Relaxed point defects in WSb2O6 (P-1)

Each is one defect in a periodic cell, named by the atoms that it adds and removes. Nearby atoms may have rearranged, and its site needn't be the most stable one. Unless it was free, the lattice is the bulk crystal's, which may come from another functional.

O in place of one Sb atom (O49Sb15W8, charge +1), loosely relaxed in r2SCAN:
72
Lattice="-6.615 7.4343 0.0112 -3.3973 -3.0828 -9.1683 -8.326 -7.4691 0.1432" pbc="T T T"
W -8.862 -1.024 -9.121
W -16.508 -4.764 -9.002
W -8.99 -4.722 -8.984
W -9.662 -8.496 -8.845
O -4.958 -3.008 -8.774
O -10.598 -1.005 -8.651
O -8.33 0.633 -8.656
O -14.734 -4.836 -8.594
O -7.226 -4.724 -8.599
O -12.523 -3.114 -8.581
O -11.428 -8.452 -8.542
O -9.187 -6.794 -8.527
O -5.493 -0.521 -7.637
O -12.527 -5.571 -7.417
O -8.32 -1.786 -7.393
O -12.916 -0.77 -7.365
O -11.624 1.962 -7.424
O -8.846 2.968 -7.44
O -9.643 -4.512 -7.305
O -15.768 -1.83 -7.261
O -7.353 -1.944 -6.351
Sb -6.221 0.869 -6.249
Sb -13.724 0.627 -6.057
Sb -11.189 -6.348 -6.012
Sb -10.311 1.04 -6.03
Sb -9.628 4.392 -6.007
Sb -14.427 -2.777 -5.882
O -7.322 -0.755 -5.545
Sb -10.131 -3.046 -5.363
O -4.552 0.505 -5.248
O -11.293 -4.607 -5.064
O -12.008 0.541 -5.071
O -10.256 2.769 -5.079
O -7.838 4.207 -5.119
O -14.422 -0.989 -5.032
O -7.228 1.351 -4.062
O -8.046 -6.19 -4.032
O -3.916 -2.33 -3.991
O -11.567 -2.244 -4.002
O -9.78 0.041 -3.976
O -10.617 -7.424 -3.923
O -13.952 -3.7 -3.881
O -6.524 -3.724 -3.811
O -9.263 -3.442 -3.581
Sb -7.321 3.102 -3.106
Sb -8.913 -7.745 -2.979
Sb -3.947 -0.586 -3.008
Sb -11.448 -0.507 -2.955
Sb -8.067 -0.188 -2.964
Sb -7.97 -4.648 -2.894
Sb -4.76 -3.846 -2.874
Sb -12.249 -3.858 -2.831
O -9.212 -5.911 -1.79
O -9.923 -1.188 -1.684
O -2.436 -1.213 -1.749
O -8.521 1.342 -1.699
O -5.75 2.477 -1.743
O -6.584 -4.999 -1.593
O -12.761 -2.303 -1.64
O -5.217 -2.311 -1.634
O -9.747 -3.714 -0.63
O -3.454 1.718 -0.62
O -9.007 3.726 -0.512
O -6.774 5.41 -0.521
O -7.608 -1.974 -0.446
O -13.157 0.033 -0.364
O -5.682 0.064 -0.432
O -10.962 1.696 -0.416
W -1.746 1.786 -0.055
W -9.364 -2.039 -0.046
W -8.527 5.393 -0.044
W -9.216 1.675 0.083

O in place of one Sb atom (O49Sb15W8, charge +3), loosely relaxed in r2SCAN:
72
Lattice="-6.615 7.4343 0.0112 -3.3973 -3.0828 -9.1683 -8.326 -7.4691 0.1432" pbc="T T T"
W -5.197 -1.474 -9.123
W -8.969 -1.098 -9.108
W -12.097 2.239 -9.094
W -9.858 -8.54 -9.037
W -16.532 -4.923 -8.941
O -10.692 -1.118 -8.559
O -9.343 -6.879 -8.484
O -12.563 -3.158 -8.507
O -8.473 0.539 -8.514
O -11.606 -8.59 -8.393
O -14.812 -4.858 -8.415
O -7.388 -4.917 -8.444
O -5.265 -3.153 -8.427
O -9.952 -4.595 -7.269
O -8.414 -1.981 -7.308
O -13.091 -0.738 -7.313
O -12.619 -5.603 -7.194
O -15.925 -1.998 -7.185
O -5.721 -0.898 -7.17
O -11.869 1.727 -7.164
O -8.929 2.807 -7.231
Sb -9.254 4.571 -6.254
Sb -6.885 -2.172 -6.196
Sb -11.021 -6.214 -6.054
Sb -10.373 -3.014 -6.133
Sb -13.328 0.731 -6.054
Sb -14.329 -2.434 -6.005
Sb -6.13 0.952 -6.017
Sb -10.063 1.195 -5.934
O -5.782 -3.537 -5.538
O -8.225 -5.555 -5.133
O -8.442 -3.2 -5.145
O -14.378 -0.631 -5.085
O -7.625 4.356 -5.051
O -11.124 -4.499 -4.984
O -6.968 -0.703 -4.958
O -4.449 0.643 -5.019
O -9.995 2.898 -4.884
O -11.834 0.746 -4.846
O -8.032 -4.411 -4.383
O -3.953 -2.115 -4.017
O -7.221 1.556 -3.983
O -13.74 -3.72 -3.869
O -11.392 -2.17 -3.858
O -9.635 0.041 -3.859
O -10.59 -7.363 -3.737
Sb -4.883 -3.814 -3.709
Sb -4.083 -0.348 -3.174
Sb -7.157 3.362 -3.159
Sb -11.988 -3.839 -2.962
Sb -11.324 -0.471 -2.857
Sb -7.884 -0.059 -2.945
Sb -9.155 -7.922 -2.559
O -5.838 2.359 -1.666
O -5.384 -2.351 -1.61
O -2.399 -1.285 -1.635
O -8.673 1.383 -1.65
O -9.478 -6.288 -1.456
O -6.759 -5.22 -1.542
O -12.869 -2.472 -1.465
O -10.006 -1.415 -1.53
O -3.56 1.67 -0.389
O -9.123 3.663 -0.401
O -7.738 -2.154 -0.324
O -5.784 -0.05 -0.335
O -11.07 1.579 -0.32
O -9.976 -3.868 -0.23
O -13.336 -0.121 -0.214
O -6.935 5.329 -0.211
W -5.713 -1.824 0.036
W -9.313 1.601 0.046
W -9.477 -2.154 0.079

O in place of one Sb atom (O49Sb15W8, charge -1), loosely relaxed in r2SCAN:
72
Lattice="-6.615 7.4343 0.0112 -3.3973 -3.0828 -9.1683 -8.326 -7.4691 0.1432" pbc="T T T"
W -12.681 -1.416 -9.074
W -5.23 -1.436 -9.124
W -8.931 -1.077 -9.071
W -9.772 -8.532 -8.915
O -10.703 -0.969 -8.67
O -7.353 -4.767 -8.65
O -5.055 -3.133 -8.602
O -8.383 0.575 -8.588
O -11.516 -8.51 -8.466
O -9.281 -6.844 -8.518
O -14.819 -4.819 -8.478
O -12.532 -3.125 -8.539
O -8.603 -1.997 -7.542
O -9.771 -4.52 -7.381
O -13.048 -0.729 -7.362
O -5.552 -0.698 -7.445
O -11.714 1.888 -7.389
O -8.963 2.858 -7.409
O -12.602 -5.535 -7.293
O -15.834 -1.915 -7.293
Sb -10.127 -2.864 -6.302
Sb -6.209 0.732 -6.196
Sb -9.482 4.394 -6.143
Sb -11.143 -6.207 -5.969
Sb -14.393 -2.659 -5.962
Sb -13.743 0.721 -5.991
Sb -10.33 1.091 -6.034
O -7.26 -2.205 -5.429
O -7.345 -0.759 -5.151
O -7.742 4.168 -5.187
O -11.013 -4.441 -5.056
O -4.513 0.585 -5.145
O -10.241 2.843 -5.078
O -8.473 -2.807 -4.983
O -14.469 -0.901 -5.035
O -12.007 0.537 -5.042
O -3.817 -2.261 -3.987
O -7.224 1.435 -3.999
O -8.094 -6.008 -3.917
O -6.157 -4.048 -3.948
O -13.797 -3.702 -3.927
O -11.392 -2.151 -3.896
O -9.787 0.193 -3.868
O -10.591 -7.297 -3.824
Sb -3.914 -0.507 -3.051
Sb -7.826 -4.273 -2.952
Sb -4.451 -3.926 -3.038
Sb -12.013 -3.819 -3.03
Sb -8.032 -0.094 -2.963
Sb -7.127 3.175 -3.043
Sb -11.445 -0.443 -2.926
Sb -8.872 -7.534 -2.848
O -5.777 2.352 -1.767
O -5.334 -2.477 -1.684
O -2.492 -1.225 -1.69
O -8.594 1.394 -1.662
O -6.654 -5.178 -1.568
O -12.781 -2.42 -1.568
O -10.022 -1.252 -1.583
O -9.418 -6.052 -1.549
O -5.863 -0.061 -0.574
O -3.557 1.6 -0.482
O -9.142 3.719 -0.503
O -6.852 5.314 -0.497
O -9.959 -3.756 -0.409
O -7.723 -2.123 -0.422
O -11.026 1.613 -0.397
O -13.292 -0.064 -0.324
W -9.473 -2.085 0.018
W -5.67 -1.748 -0.009
W -8.598 5.363 -0.036
W -13.153 -1.787 0.143

O in place of one Sb atom (O49Sb15W8, charge -3), loosely relaxed in r2SCAN:
72
Lattice="-6.615 7.4343 0.0112 -3.3973 -3.0828 -9.1683 -8.326 -7.4691 0.1432" pbc="T T T"
W -5.149 -1.4 -9.134
W -9.733 -8.425 -8.978
W -16.522 -4.76 -9.016
W -9.064 -4.735 -9.022
W -8.836 -1.006 -9.017
O -10.62 -0.977 -8.669
O -14.771 -4.744 -8.569
O -7.296 -4.744 -8.56
O -12.477 -3.134 -8.577
O -5.071 -3.102 -8.56
O -8.37 0.701 -8.64
O -11.489 -8.476 -8.526
O -9.227 -6.761 -8.436
O -12.575 -5.585 -7.396
O -8.377 -1.724 -7.427
O -12.912 -0.762 -7.372
O -5.455 -0.682 -7.431
O -11.658 1.879 -7.391
O -8.89 2.993 -7.439
O -9.721 -4.342 -7.309
O -15.787 -1.849 -7.312
Sb -6.013 0.744 -6.095
Sb -14.477 -2.778 -6.033
Sb -10.509 -2.812 -6.015
Sb -13.716 0.577 -6.018
Sb -10.298 1.078 -6.02
Sb -9.573 4.434 -6.017
Sb -7.075 -2.72 -5.688
Sb -10.769 -6.235 -5.626
O -11.375 -4.4 -5.121
O -14.334 -1.067 -5.072
O -6.842 -0.814 -5.073
O -11.973 0.544 -5.054
O -4.334 0.581 -5.051
O -10.291 2.817 -5.124
O -7.808 4.198 -5.145
O -8.89 -2.678 -4.953
O -9.17 -5.345 -4.497
O -8.108 -6.213 -4.035
O -3.859 -2.332 -3.95
O -7.182 1.464 -3.975
O -13.863 -3.685 -3.887
O -6.527 -3.404 -3.907
O -11.442 -2.166 -3.936
O -9.711 0.154 -3.93
O -10.519 -7.52 -3.832
Sb -3.93 -0.596 -3.039
Sb -7.947 -0.143 -3.03
Sb -7.158 3.172 -2.973
Sb -4.982 -3.882 -2.899
Sb -12.117 -3.804 -2.938
Sb -11.349 -0.472 -2.885
Sb -8.842 -7.631 -2.743
O -5.705 2.444 -1.75
O -9.94 -1.26 -1.656
O -2.449 -1.215 -1.681
O -8.522 1.38 -1.681
O -12.763 -2.317 -1.617
O -5.255 -2.331 -1.598
O -9.438 -6.167 -1.549
O -6.484 -4.95 -1.546
O -9.906 -3.764 -0.487
O -5.735 0.04 -0.465
O -3.5 1.701 -0.471
O -9.084 3.729 -0.504
O -6.833 5.41 -0.492
O -7.623 -2.052 -0.406
O -13.26 0.03 -0.397
O -10.957 1.641 -0.375
W -9.387 -2.121 0.027
W -8.589 5.38 -0.009
W -9.21 1.651 0.064

O in place of one Sb atom (O49Sb15W8, charge +2, atomic moments summing to 0.9 μB), loosely relaxed in r2SCAN:
72
Lattice="-6.615 7.4343 0.0112 -3.3973 -3.0828 -9.1683 -8.326 -7.4691 0.1432" pbc="T T T"
W -12.631 -1.437 -9.051
W -16.525 -4.789 -8.989
W -8.98 -4.745 -8.962
W -9.672 -8.504 -8.847
O -4.958 -3.021 -8.794
O -11.436 -8.479 -8.564
O -14.743 -4.918 -8.55
O -7.218 -4.751 -8.583
O -10.584 -1.062 -8.598
O -8.327 0.574 -8.629
O -9.194 -6.799 -8.535
O -12.554 -3.145 -8.533
O -5.456 -0.529 -7.687
O -12.591 -5.629 -7.365
O -11.616 1.963 -7.409
O -8.848 2.946 -7.423
O -9.632 -4.521 -7.285
O -8.375 -1.862 -7.276
O -12.933 -0.792 -7.332
O -15.8 -1.818 -7.241
O -7.247 -1.793 -6.502
Sb -5.989 0.984 -6.453
Sb -13.697 0.655 -6.053
Sb -11.1 -6.35 -5.977
Sb -10.28 1.047 -6.034
Sb -9.668 4.393 -6.009
Sb -14.445 -2.74 -5.898
O -7.277 -0.678 -5.683
Sb -10.16 -3.034 -5.343
O -4.49 0.502 -5.276
O -11.984 0.525 -5.061
O -10.252 2.766 -5.065
O -7.862 4.243 -5.114
O -11.298 -4.607 -5.044
O -14.434 -0.963 -5.026
O -7.303 1.454 -4.071
O -8.03 -6.185 -4.034
O -3.925 -2.332 -3.994
O -11.569 -2.24 -3.984
O -9.77 0.039 -3.956
O -10.593 -7.437 -3.932
O -13.99 -3.644 -3.876
O -6.526 -3.711 -3.819
O -9.255 -3.447 -3.579
Sb -7.417 3.212 -3.184
Sb -8.874 -7.767 -3.016
Sb -3.931 -0.598 -2.995
Sb -11.465 -0.465 -2.972
Sb -8.022 -0.08 -2.984
Sb -7.959 -4.642 -2.891
Sb -4.778 -3.843 -2.865
Sb -12.284 -3.851 -2.839
O -9.226 -5.911 -1.815
O -2.438 -1.258 -1.746
O -9.965 -1.209 -1.652
O -8.546 1.332 -1.65
O -5.836 2.49 -1.748
O -6.584 -5.023 -1.594
O -12.771 -2.321 -1.622
O -5.228 -2.293 -1.633
O -9.728 -3.724 -0.647
O -3.478 1.698 -0.609
O -8.99 3.69 -0.468
O -6.765 5.382 -0.501
O -7.62 -1.974 -0.389
O -5.656 0.06 -0.396
O -10.972 1.675 -0.389
O -13.128 0.007 -0.333
W -9.385 -2.038 -0.081
W -1.738 1.757 -0.114
W -5.501 2.05 -0.033
W -8.525 5.366 -0.036

O in place of one Sb atom (O49Sb15W8, charge -2, atomic moments summing to 0.9 μB), loosely relaxed in r2SCAN:
72
Lattice="-6.615 7.4343 0.0112 -3.3973 -3.0828 -9.1683 -8.326 -7.4691 0.1432" pbc="T T T"
W -5.157 -1.406 -9.106
W -9.738 -8.427 -8.966
W -16.495 -4.751 -8.998
W -9.046 -4.737 -9.008
W -8.834 -1.009 -9.012
O -10.623 -0.985 -8.691
O -12.478 -3.143 -8.587
O -8.376 0.706 -8.639
O -11.499 -8.471 -8.498
O -14.745 -4.755 -8.535
O -7.281 -4.753 -8.546
O -5.074 -3.11 -8.548
O -9.234 -6.755 -8.433
O -12.514 -5.595 -7.371
O -8.404 -1.712 -7.408
O -12.885 -0.782 -7.385
O -5.51 -0.695 -7.412
O -11.617 1.85 -7.391
O -8.875 3.001 -7.431
O -9.75 -4.362 -7.314
O -15.79 -1.832 -7.294
Sb -13.593 0.587 -6.102
Sb -6.199 0.714 -6.118
Sb -10.511 -2.824 -5.993
Sb -14.471 -2.702 -6.005
Sb -10.194 1.079 -6.001
Sb -9.562 4.447 -5.994
Sb -11.114 -6.221 -5.881
Sb -7.079 -2.766 -5.69
O -11.386 -4.419 -5.115
O -14.333 -0.964 -5.077
O -6.94 -0.84 -5.056
O -11.88 0.492 -5.076
O -4.48 0.587 -5.132
O -10.253 2.812 -5.1
O -7.799 4.248 -5.12
O -8.889 -2.82 -4.933
O -8.966 -5.403 -4.653
O -7.162 1.46 -3.988
O -8.083 -6.14 -3.95
O -13.865 -3.64 -3.855
O -6.498 -3.397 -3.907
O -3.839 -2.326 -3.933
O -11.422 -2.191 -3.933
O -9.664 0.109 -3.947
O -10.614 -7.382 -3.817
Sb -3.96 -0.589 -3.009
Sb -7.901 -0.158 -3.04
Sb -7.156 3.177 -2.972
Sb -4.949 -3.883 -2.884
Sb -12.133 -3.812 -2.896
Sb -11.336 -0.48 -2.926
Sb -8.997 -7.672 -2.7
O -5.696 2.45 -1.753
O -9.931 -1.293 -1.653
O -2.434 -1.18 -1.694
O -8.533 1.37 -1.703
O -12.736 -2.307 -1.601
O -5.234 -2.318 -1.596
O -9.434 -6.143 -1.527
O -6.491 -4.948 -1.531
O -9.901 -3.763 -0.456
O -5.72 0.036 -0.453
O -3.504 1.696 -0.461
O -9.071 3.739 -0.508
O -6.827 5.43 -0.5
O -7.625 -2.065 -0.415
O -13.228 0.035 -0.38
O -10.955 1.656 -0.369
W -9.384 -2.109 -0.006
W -9.202 1.638 0.032
W -8.564 5.377 0.014

O in place of one W atom (O49Sb16W7, charge -2), loosely relaxed in r2SCAN:
72
Lattice="-6.615 7.4343 0.0112 -3.3973 -3.0828 -9.1683 -8.326 -7.4691 0.1432" pbc="T T T"
W -12.67 -1.408 -9.075
W -5.089 -1.311 -9.005
W -9.692 -8.5 -8.874
O -10.607 -1.197 -8.734
O -4.952 -3.059 -8.628
O -8.463 0.539 -8.643
O -14.882 -4.796 -8.487
O -7.194 -4.269 -8.488
O -12.564 -3.117 -8.528
O -11.437 -8.411 -8.368
O -9.128 -7.018 -8.168
O -8.449 -2.017 -7.514
O -13 -0.73 -7.36
O -11.833 1.935 -7.352
O -9.016 2.778 -7.419
O -12.545 -5.501 -7.303
O -15.846 -2.153 -7.322
O -5.455 -0.741 -7.261
O -9.926 -4.548 -7.075
Sb -10.928 -5.992 -6.235
Sb -9.41 4.398 -6.205
Sb -10.406 -2.914 -6.062
Sb -7.075 -2.688 -6.108
Sb -14.378 -2.743 -5.984
Sb -13.827 0.658 -5.994
Sb -10.422 1.095 -6.038
Sb -6.225 0.672 -5.84
O -7.254 -0.896 -5.199
O -7.698 3.991 -5.224
O -8.699 -3.174 -5.061
O -14.554 -0.973 -5.09
O -10.351 2.869 -5.133
O -11.325 -4.435 -4.975
O -12.083 0.527 -5.034
O -4.736 0.385 -4.562
O -6.361 -3.954 -4.103
O -3.397 -2.3 -4.139
O -7.332 1.399 -3.98
O -13.834 -3.75 -3.895
O -11.422 -2.202 -3.85
O -9.864 0.179 -3.889
O -8.094 -6.076 -3.823
O -10.72 -7.093 -3.52
Sb -4.579 -3.747 -3.2
Sb -3.945 -0.689 -3.097
Sb -7.185 3.168 -3.063
Sb -12.062 -3.895 -2.976
Sb -7.958 -4.306 -2.885
Sb -11.509 -0.471 -2.901
Sb -8.145 -0.167 -2.928
Sb -8.962 -7.519 -2.703
O -5.375 -1.923 -2.723
O -5.755 2.308 -1.797
O -2.623 -1.269 -1.679
O -8.617 1.388 -1.676
O -12.856 -2.436 -1.576
O -10.048 -1.198 -1.611
O -9.25 -5.975 -1.468
O -6.587 -4.929 -1.511
O -4.989 0.049 -1.022
O -7.767 -2.086 -0.543
O -6.94 5.342 -0.477
O -9.913 -3.73 -0.363
O -13.371 -0.063 -0.382
O -11.011 1.594 -0.402
O -3.397 1.836 -0.395
O -9.189 3.718 -0.431
O -4.916 -1.169 -0.241
W -9.4 -2.036 0.003
W -5.432 1.944 0.029
W -8.683 5.398 -0.001
W -13.183 -1.77 0.134

O in place of one W atom (O49Sb16W7, charge -4), loosely relaxed in r2SCAN:
72
Lattice="-6.615 7.4343 0.0112 -3.3973 -3.0828 -9.1683 -8.326 -7.4691 0.1432" pbc="T T T"
W -8.817 -1.066 -9.065
W -5.063 -1.409 -9.031
O -9.275 -6.784 -8.805
O -7.34 -4.763 -8.6
O -5.074 -3.172 -8.563
O -10.597 -0.997 -8.604
O -14.787 -4.674 -8.521
O -12.454 -3.158 -8.54
O -8.363 0.599 -8.544
O -11.944 -8.407 -8.034
O -9.788 -4.589 -7.386
O -13.151 -0.804 -7.404
O -11.75 1.858 -7.356
O -8.927 2.906 -7.403
O -12.543 -5.568 -7.339
O -8.52 -1.953 -7.334
O -5.992 -0.825 -7.34
O -15.971 -2.003 -6.991
Sb -9.271 4.602 -6.31
Sb -6.95 -2.528 -6.192
Sb -11.152 -6.372 -6.06
Sb -10.317 -3.079 -6.131
Sb -13.7 0.621 -6.059
Sb -6.287 0.727 -6.056
Sb -14.441 -2.677 -5.964
Sb -10.3 1.203 -6.014
O -4.493 0.502 -5.194
O -11.127 -4.628 -5.077
O -8.593 -3.286 -5.113
O -7.099 -0.85 -5.072
O -11.968 0.469 -5.099
O -10.348 2.896 -5.057
O -7.726 4.055 -5.058
O -14.38 -0.914 -4.954
O -6.298 -3.643 -4.015
O -3.85 -2.113 -3.994
O -9.732 0.151 -3.852
O -7.135 1.401 -3.947
O -10.515 -7.282 -3.796
O -7.979 -5.94 -3.815
O -13.803 -3.727 -3.812
O -11.312 -2.298 -3.837
Sb -7.993 -4.098 -3.051
Sb -4.516 -3.791 -3.113
Sb -3.871 -0.434 -2.981
Sb -7.178 3.172 -3.01
Sb -12.072 -3.908 -2.869
Sb -11.398 -0.525 -2.93
Sb -7.975 -0.143 -2.934
Sb -8.788 -7.487 -2.818
O -6.389 -4.658 -1.764
O -5.244 -2.208 -1.774
O -2.478 -1.256 -1.675
O -8.332 1.389 -1.665
O -5.716 2.434 -1.705
O -9.981 -1.256 -1.627
O -9.36 -6.055 -1.484
O -12.725 -2.483 -1.545
O -10.776 1.451 -0.731
O -7.739 -2.096 -0.497
O -13.476 -0.156 -0.478
O -5.875 -0.012 -0.467
O -9.128 3.693 -0.471
O -6.861 5.257 -0.452
O -10.043 -3.727 -0.387
O -3.595 1.582 -0.421
O -6.548 -4.767 -0.335
W -9.473 -2.063 0.025
W -5.673 -1.76 -0.016
W -9.246 1.636 0.037
W -8.607 5.364 -0.014
W -13.15 -1.731 0.143

O in place of one W atom (O49Sb16W7, charge -6), loosely relaxed in r2SCAN:
72
Lattice="-6.615 7.4343 0.0112 -3.3973 -3.0828 -9.1683 -8.326 -7.4691 0.1432" pbc="T T T"
W -5.02 -1.4 -9.067
W -8.793 -1.177 -9.092
O -9.924 -6.728 -8.733
O -7.245 -4.637 -8.661
O -10.605 -1.047 -8.661
O -5 -3.153 -8.596
O -8.379 0.532 -8.606
O -14.822 -4.759 -8.535
O -12.549 -3.148 -8.489
O -8.533 -6.7 -8.339
O -11.86 -8.389 -8.151
O -12.546 -5.587 -7.371
O -13.06 -0.787 -7.356
O -5.92 -0.79 -7.406
O -11.723 1.849 -7.361
O -8.915 2.84 -7.382
O -9.787 -4.512 -7.333
O -8.516 -1.913 -7.325
O -16.065 -2.055 -6.971
Sb -9.357 4.495 -6.223
Sb -11.14 -6.323 -6.092
Sb -10.343 -3.002 -6.115
Sb -6.969 -2.59 -6.109
Sb -13.688 0.658 -6.053
Sb -6.267 0.715 -6.121
Sb -10.276 1.134 -6.079
Sb -14.516 -2.683 -5.978
O -4.487 0.506 -5.238
O -11.191 -4.577 -5.106
O -8.644 -3.223 -5.108
O -7.069 -0.842 -5.114
O -11.945 0.458 -5.077
O -10.291 2.804 -5.111
O -14.412 -0.909 -5.012
O -7.76 4.051 -5.013
O -6.336 -3.463 -4.126
O -8.169 -5.956 -3.984
O -3.87 -2.206 -3.97
O -7.172 1.393 -3.956
O -11.349 -2.293 -3.86
O -9.733 0.106 -3.878
O -10.559 -7.329 -3.832
O -13.829 -3.733 -3.823
Sb -7.867 -4.227 -2.989
Sb -4.698 -3.946 -2.974
Sb -11.436 -0.504 -2.976
Sb -3.88 -0.538 -3.012
Sb -7.184 3.138 -2.979
Sb -8.83 -7.501 -2.871
Sb -12.101 -3.911 -2.879
Sb -7.985 -0.163 -2.94
O -6.288 -5.036 -2.207
O -5.704 2.358 -1.761
O -5.306 -2.384 -1.69
O -2.407 -1.265 -1.743
O -8.385 1.336 -1.664
O -9.369 -6.056 -1.555
O -12.761 -2.483 -1.581
O -10.03 -1.227 -1.646
O -10.801 1.542 -0.658
O -10.005 -3.717 -0.456
O -7.798 -1.922 -0.523
O -3.575 1.571 -0.459
O -9.123 3.703 -0.476
O -13.473 -0.169 -0.436
O -5.794 -0.072 -0.432
O -6.865 5.263 -0.441
W -9.538 -2.031 0
W -8.682 5.391 -0.01
W -5.735 -1.885 0.059
W -13.238 -1.778 0.129
W -9.243 1.648 0.072

O in place of one W atom (O49Sb16W7, charge -1, atomic moments summing to 0.9 μB), loosely relaxed in r2SCAN:
72
Lattice="-6.615 7.4343 0.0112 -3.3973 -3.0828 -9.1683 -8.326 -7.4691 0.1432" pbc="T T T"
W -8.878 -1.087 -9.067
W -5.136 -1.331 -9.032
W -9.705 -8.487 -8.898
O -10.656 -1.05 -8.681
O -12.534 -3.097 -8.567
O -4.999 -3.096 -8.649
O -8.41 0.578 -8.629
O -14.833 -4.742 -8.468
O -7.381 -4.28 -8.513
O -11.463 -8.44 -8.433
O -9.192 -6.962 -8.251
O -9.006 2.747 -7.453
O -8.499 -1.929 -7.428
O -13.041 -0.711 -7.383
O -11.837 1.945 -7.404
O -12.517 -5.486 -7.322
O -15.833 -2.088 -7.333
O -5.46 -0.769 -7.284
O -9.917 -4.414 -7.077
Sb -10.852 -5.927 -6.307
Sb -9.411 4.351 -6.236
Sb -7.12 -2.686 -6.051
Sb -10.458 -2.842 -5.968
Sb -14.379 -2.733 -6.006
Sb -13.839 0.655 -5.991
Sb -10.422 1.048 -6.03
Sb -6.179 0.659 -5.816
O -7.687 3.974 -5.271
O -7.194 -0.905 -5.162
O -10.371 2.826 -5.164
O -14.528 -0.977 -5.067
O -11.317 -4.449 -4.973
O -8.743 -3.107 -4.984
O -12.096 0.527 -5.049
O -4.699 0.346 -4.531
O -3.34 -2.445 -4.19
O -6.385 -3.816 -4.077
O -7.309 1.388 -3.994
O -13.818 -3.78 -3.887
O -9.85 0.155 -3.909
O -8.042 -6.039 -3.832
O -11.388 -2.243 -3.836
O -10.559 -7.231 -3.691
Sb -3.769 -0.797 -3.258
Sb -4.594 -3.82 -3.189
Sb -7.166 3.144 -3.055
Sb -12.053 -3.946 -2.977
Sb -7.983 -4.284 -2.858
Sb -11.488 -0.505 -2.889
Sb -8.131 -0.162 -2.912
Sb -8.844 -7.514 -2.722
O -5.186 -1.923 -2.584
O -2.627 -1.13 -1.657
O -8.602 1.419 -1.687
O -5.777 2.286 -1.742
O -6.578 -4.951 -1.561
O -12.794 -2.442 -1.571
O -10.012 -1.193 -1.626
O -9.308 -5.982 -1.507
O -5.359 0.014 -0.732
O -7.763 -2.144 -0.548
O -9.236 3.784 -0.483
O -6.927 5.273 -0.542
O -9.963 -3.737 -0.356
O -13.365 -0.076 -0.394
O -11.019 1.602 -0.424
O -3.456 1.761 -0.387
O -5.103 -1.184 -0.064
W -9.392 -2.053 -0.002
W -8.614 5.414 -0.028
W -13.117 -1.769 0.137
W -9.284 1.692 0.08

O in place of one W atom (O49Sb16W7, charge -3, atomic moments summing to 0.9 μB), loosely relaxed in r2SCAN:
72
Lattice="-6.615 7.4343 0.0112 -3.3973 -3.0828 -9.1683 -8.326 -7.4691 0.1432" pbc="T T T"
W -5.066 -1.418 -9.064
W -8.807 -1.001 -9.056
W -16.539 -4.766 -9.011
O -9.213 -6.887 -8.723
O -7.377 -4.794 -8.629
O -5.113 -3.169 -8.576
O -10.592 -0.997 -8.6
O -14.771 -4.66 -8.522
O -12.415 -3.188 -8.549
O -8.347 0.643 -8.515
O -11.916 -8.421 -8.118
O -9.799 -4.597 -7.405
O -13.083 -0.83 -7.381
O -11.755 1.871 -7.362
O -8.936 2.934 -7.394
O -12.558 -5.593 -7.33
O -8.526 -1.946 -7.328
O -5.961 -0.845 -7.323
O -15.913 -2.029 -7.008
Sb -6.914 -2.474 -6.254
Sb -9.223 4.643 -6.319
Sb -10.35 -3.09 -6.149
Sb -13.686 0.603 -6.084
Sb -11.157 -6.384 -6.043
Sb -6.28 0.751 -6.048
Sb -10.311 1.221 -6.003
Sb -14.384 -2.688 -5.946
O -4.501 0.496 -5.178
O -11.12 -4.644 -5.078
O -8.614 -3.299 -5.112
O -7.107 -0.837 -5.083
O -11.969 0.484 -5.087
O -7.704 4.053 -5.063
O -14.368 -0.922 -4.958
O -10.378 2.914 -5.032
O -6.331 -3.675 -3.983
O -3.865 -2.137 -3.978
O -7.114 1.412 -3.952
O -8.033 -5.939 -3.863
O -9.71 0.129 -3.869
O -10.526 -7.323 -3.821
O -13.816 -3.693 -3.8
O -11.308 -2.309 -3.833
Sb -8.115 -4.069 -3.231
Sb -4.529 -3.814 -3.148
Sb -3.874 -0.447 -2.983
Sb -7.954 -0.146 -2.959
Sb -7.203 3.193 -3.033
Sb -11.372 -0.536 -2.932
Sb -8.801 -7.498 -2.843
Sb -12.106 -3.889 -2.826
O -5.282 -2.233 -1.762
O -2.475 -1.263 -1.685
O -8.354 1.376 -1.676
O -5.726 2.494 -1.689
O -6.453 -4.645 -1.587
O -9.949 -1.279 -1.629
O -9.427 -6.076 -1.52
O -12.73 -2.436 -1.541
O -10.787 1.461 -0.657
O -7.715 -2.168 -0.462
O -13.45 -0.103 -0.452
O -5.865 0.016 -0.484
O -9.104 3.683 -0.475
O -6.852 5.286 -0.451
O -10.068 -3.733 -0.392
O -3.628 1.596 -0.416
O -6.467 -4.788 -0.248
W -9.471 -2.083 0.029
W -5.7 -1.699 -0.046
W -9.221 1.61 0.04
W -8.598 5.351 -0.024
